Relaxed structures from a DFT study of the etch step (*Si)SiF3 → *SiF + SiF2(g) (SiF2 leaving; once the site has reacted with 2 F2) on Si0.5Ge0.5(100)-(2×1), with one F on each dimer atom

They can include metastable forms, forms that only their symmetry keeps from distorting, and reference structures, such as a clean host or a free molecule. Many lattices were held, and may come from another functional. Learned potentials proposed many of the starting structures, and made any amorphous part.

A slab (10 F, 28 Ge, 16 H and 27 Si atoms), relaxed in r2SCAN+rVV10 with the first 32 atoms held:
81
Lattice="11.0667 0 0 0 11.0667 0 0 0 25" pbc="T T F"
H 3.6 0.84 6.01
H 9.12 0.84 6.01
H 4.7 1.92 6.02
H 10.26 1.95 6.04
H 0.81 3.58 6.04
H 6.37 3.6 6.02
H 1.93 4.68 6.03
H 7.48 4.72 6.05
H 9.13 6.33 6.04
H 3.58 6.37 6
H 4.72 7.49 6.04
H 10.24 7.5 6.04
H 0.83 9.1 6.05
H 6.34 9.12 6.04
H 1.93 10.23 6.02
H 7.47 10.22 6.02
Ge 2.77 0 6.96
Ge 8.3 0 6.96
Si 0 2.77 6.96
Ge 5.53 2.77 6.96
Ge 2.77 5.53 6.96
Si 8.3 5.53 6.96
Si 0 8.3 6.96
Si 5.53 8.3 6.96
Si 1.38 1.38 8.34
Ge 6.92 1.38 8.34
Si 4.15 4.15 8.34
Ge 9.68 4.15 8.34
Si 1.38 6.92 8.34
Si 6.92 6.92 8.34
Ge 4.15 9.68 8.34
Ge 9.68 9.68 8.34
Si 2.724 2.804 9.656
Si 0.034 5.55 9.722
Ge 5.538 5.528 9.728
Si 8.282 8.286 9.689
Si 5.55 11.048 9.695
Ge 0 0.033 9.766
Ge 8.332 2.73 9.791
Ge 2.737 8.278 9.751
Ge 4.152 1.412 10.971
Si 1.361 4.124 11.088
Si 6.949 4.162 11.074
Ge 9.695 6.968 11.091
Ge 6.901 9.644 11.109
Si 1.395 9.707 11.096
Si 9.707 1.372 11.227
Ge 4.142 6.91 11.216
Si 2.822 11.058 12.331
Ge 5.531 2.798 12.408
Si 8.29 5.531 12.387
Si 0.043 2.763 12.525
Ge 2.692 5.47 12.591
Si 5.559 8.292 12.59
Ge 11.059 8.459 12.564
Ge 8.28 11.032 12.594
Si 1.532 1.352 13.724
Si 6.877 6.752 13.823
Si 4.174 9.79 13.792
Ge 6.819 1.388 13.939
Ge 9.66 4.178 13.853
Ge 4.172 4.098 13.98
Ge 1.244 6.902 13.965
Si 9.476 9.565 14.048
F 0.699 0.272 14.577
Ge 3.267 2.172 15.137
Ge 7.747 3.305 15.098
Si 6.006 5.045 15.147
Ge 8.671 7.594 15.109
Ge 2.842 8.31 15.109
Si 5.011 0.434 15.159
Si 10.495 5.957 15.193
F 9.763 10.406 15.379
F 4.047 7.198 15.753
F 2.196 9.1 16.509
F 5.384 11.025 16.631
F 2.725 2.583 16.745
F 8.213 2.937 16.741
F 5.795 5.383 16.684
F 10.867 5.546 16.683
F 8.165 8.033 16.722

A slab (10 F, 28 Ge, 16 H and 27 Si atoms), relaxed in r2SCAN+rVV10 with the first 32 atoms held:
81
Lattice="11.0667 0 0 0 11.0667 0 0 0 25" pbc="T T F"
H 3.6 0.84 6.01
H 9.12 0.84 6.01
H 4.7 1.92 6.02
H 10.26 1.95 6.04
H 0.81 3.58 6.04
H 6.37 3.6 6.02
H 1.93 4.68 6.03
H 7.48 4.72 6.05
H 9.13 6.33 6.04
H 3.58 6.37 6
H 4.72 7.49 6.04
H 10.24 7.5 6.04
H 0.83 9.1 6.05
H 6.34 9.12 6.04
H 1.93 10.23 6.02
H 7.47 10.22 6.02
Ge 2.77 0 6.96
Ge 8.3 0 6.96
Si 0 2.77 6.96
Ge 5.53 2.77 6.96
Ge 2.77 5.53 6.96
Si 8.3 5.53 6.96
Si 0 8.3 6.96
Si 5.53 8.3 6.96
Si 1.38 1.38 8.34
Ge 6.92 1.38 8.34
Si 4.15 4.15 8.34
Ge 9.68 4.15 8.34
Si 1.38 6.92 8.34
Si 6.92 6.92 8.34
Ge 4.15 9.68 8.34
Ge 9.68 9.68 8.34
Si 2.737 2.789 9.662
Si 0.042 5.532 9.674
Ge 5.538 5.528 9.73
Ge 2.749 8.284 9.745
Si 8.265 8.3 9.684
Si 5.533 11.055 9.746
Ge -0.001 0.036 9.764
Ge 8.334 2.731 9.793
Si 1.398 4.169 11.041
Ge 9.651 6.883 10.994
Ge 4.061 1.363 11.067
Si 6.927 4.139 11.075
Si 1.381 9.688 11.082
Si 9.737 1.401 11.231
Ge 4.163 6.934 11.216
Ge 6.951 9.681 11.167
Ge 5.537 2.753 12.416
Si 8.255 5.534 12.378
Ge 11.054 8.291 12.387
Si 0.067 2.86 12.456
Si 2.65 11.039 12.485
Ge 2.733 5.471 12.582
Si 5.554 8.335 12.603
Ge 8.395 11.056 12.68
Si 1.446 1.543 13.833
Ge 9.663 4.212 13.821
Si 6.899 6.814 13.827
Si 4.14 9.797 13.835
Ge 1.247 6.877 13.927
Si 9.708 9.461 13.94
Ge 6.855 1.385 13.974
Ge 4.245 4.133 13.969
F 0.363 1.131 14.942
Ge 3.329 2.232 15.135
Ge 7.78 3.33 15.096
Si 6.059 5.09 15.147
Ge 8.703 7.656 15.099
Ge 2.833 8.268 15.116
F 10.753 9.944 15.059
Si 5.02 0.449 15.172
Si 10.494 5.977 15.181
F 4.03 7.098 15.676
F 2.233 8.968 16.58
F 8.268 2.989 16.738
F 5.843 5.412 16.687
F 10.878 5.55 16.663
F 8.209 8.157 16.698
F 5.365 11.052 16.655
F 2.801 2.629 16.752

A slab (10 F, 28 Ge, 16 H and 27 Si atoms), relaxed in r2SCAN+rVV10 with the first 32 atoms held:
81
Lattice="11.0667 0 0 0 11.0667 0 0 0 25" pbc="T T F"
H 3.6 0.84 6.01
H 9.12 0.84 6.01
H 4.7 1.92 6.02
H 10.26 1.95 6.04
H 0.81 3.58 6.04
H 6.37 3.6 6.02
H 1.93 4.68 6.03
H 7.48 4.72 6.05
H 9.13 6.33 6.04
H 3.58 6.37 6
H 4.72 7.49 6.04
H 10.24 7.5 6.04
H 0.83 9.1 6.05
H 6.34 9.12 6.04
H 1.93 10.23 6.02
H 7.47 10.22 6.02
Ge 2.77 0 6.96
Ge 8.3 0 6.96
Si 0 2.77 6.96
Ge 5.53 2.77 6.96
Ge 2.77 5.53 6.96
Si 8.3 5.53 6.96
Si 0 8.3 6.96
Si 5.53 8.3 6.96
Si 1.38 1.38 8.34
Ge 6.92 1.38 8.34
Si 4.15 4.15 8.34
Ge 9.68 4.15 8.34
Si 1.38 6.92 8.34
Si 6.92 6.92 8.34
Ge 4.15 9.68 8.34
Ge 9.68 9.68 8.34
Si 2.723 2.804 9.657
Si 0.034 5.548 9.723
Ge 5.537 5.53 9.73
Si 8.281 8.286 9.689
Si 5.549 11.048 9.695
Ge -0.001 0.034 9.766
Ge 8.331 2.732 9.792
Ge 2.737 8.279 9.752
Ge 4.151 1.411 10.97
Si 1.359 4.121 11.091
Si 6.948 4.163 11.075
Ge 9.693 6.967 11.091
Ge 6.897 9.642 11.108
Si 1.393 9.707 11.097
Si 9.705 1.372 11.228
Ge 4.139 6.911 11.218
Si 2.821 11.057 12.331
Ge 5.528 2.799 12.406
Si 8.29 5.532 12.39
Si 0.041 2.76 12.53
Ge 2.688 5.47 12.592
Si 5.556 8.293 12.593
Ge 11.054 8.459 12.563
Ge 8.275 11.032 12.591
Si 1.533 1.349 13.727
Si 6.877 6.754 13.826
Si 4.171 9.792 13.795
Ge 6.817 1.39 13.937
Ge 9.659 4.179 13.857
Ge 4.173 4.101 13.98
Ge 1.237 6.9 13.965
Si 9.471 9.567 14.046
F 0.713 0.264 14.586
Ge 3.268 2.174 15.137
Ge 7.747 3.304 15.1
Si 6.006 5.046 15.149
Ge 8.67 7.598 15.114
Ge 2.845 8.298 15.105
Si 5.012 0.437 15.161
Si 10.492 5.959 15.198
F 9.761 10.414 15.373
F 4.064 7.17 15.7
F 2.23 9.051 16.538
F 5.391 11.028 16.632
F 2.719 2.583 16.743
F 8.214 2.929 16.741
F 5.797 5.381 16.688
F 10.864 5.55 16.689
F 8.167 8.035 16.729

A slab (10 F, 28 Ge, 16 H and 27 Si atoms), relaxed in r2SCAN+rVV10 with the first 32 atoms held:
81
Lattice="11.0667 0 0 0 11.0667 0 0 0 25" pbc="T T F"
H 3.6 0.84 6.01
H 9.12 0.84 6.01
H 4.7 1.92 6.02
H 10.26 1.95 6.04
H 0.81 3.58 6.04
H 6.37 3.6 6.02
H 1.93 4.68 6.03
H 7.48 4.72 6.05
H 9.13 6.33 6.04
H 3.58 6.37 6
H 4.72 7.49 6.04
H 10.24 7.5 6.04
H 0.83 9.1 6.05
H 6.34 9.12 6.04
H 1.93 10.23 6.02
H 7.47 10.22 6.02
Ge 2.77 0 6.96
Ge 8.3 0 6.96
Si 0 2.77 6.96
Ge 5.53 2.77 6.96
Ge 2.77 5.53 6.96
Si 8.3 5.53 6.96
Si 0 8.3 6.96
Si 5.53 8.3 6.96
Si 1.38 1.38 8.34
Ge 6.92 1.38 8.34
Si 4.15 4.15 8.34
Ge 9.68 4.15 8.34
Si 1.38 6.92 8.34
Si 6.92 6.92 8.34
Ge 4.15 9.68 8.34
Ge 9.68 9.68 8.34
Si 2.724 2.804 9.656
Si 0.034 5.548 9.723
Ge 5.536 5.531 9.73
Si 8.282 8.286 9.688
Si 5.55 11.047 9.693
Ge -0.001 0.033 9.765
Ge 8.329 2.734 9.79
Ge 2.737 8.278 9.751
Ge 4.154 1.411 10.968
Si 1.359 4.121 11.091
Si 6.947 4.164 11.074
Ge 9.695 6.968 11.091
Ge 6.897 9.642 11.107
Si 1.394 9.707 11.095
Si 9.703 1.373 11.224
Ge 4.139 6.911 11.219
Si 2.824 11.058 12.326
Ge 5.531 2.796 12.406
Si 8.29 5.533 12.389
Si 0.04 2.759 12.527
Ge 2.689 5.47 12.592
Si 5.557 8.291 12.593
Ge 11.058 8.459 12.563
Ge 8.275 11.033 12.588
Si 1.534 1.349 13.722
Si 6.877 6.753 13.827
Si 4.172 9.792 13.791
Ge 6.82 1.388 13.938
Ge 9.661 4.181 13.854
Ge 4.172 4.097 13.978
Ge 1.242 6.902 13.967
Si 9.473 9.569 14.043
F 0.714 0.258 14.574
Ge 3.267 2.171 15.137
Ge 7.749 3.306 15.097
Si 6.006 5.044 15.148
Ge 8.671 7.601 15.113
Ge 2.841 8.311 15.108
Si 5.012 0.435 15.158
Si 10.492 5.962 15.195
F 9.76 10.417 15.369
F 4.053 7.197 15.737
F 2.202 9.089 16.517
F 5.384 11.023 16.63
F 2.727 2.575 16.747
F 8.21 2.939 16.741
F 5.791 5.379 16.685
F 10.864 5.55 16.685
F 8.174 8.041 16.729
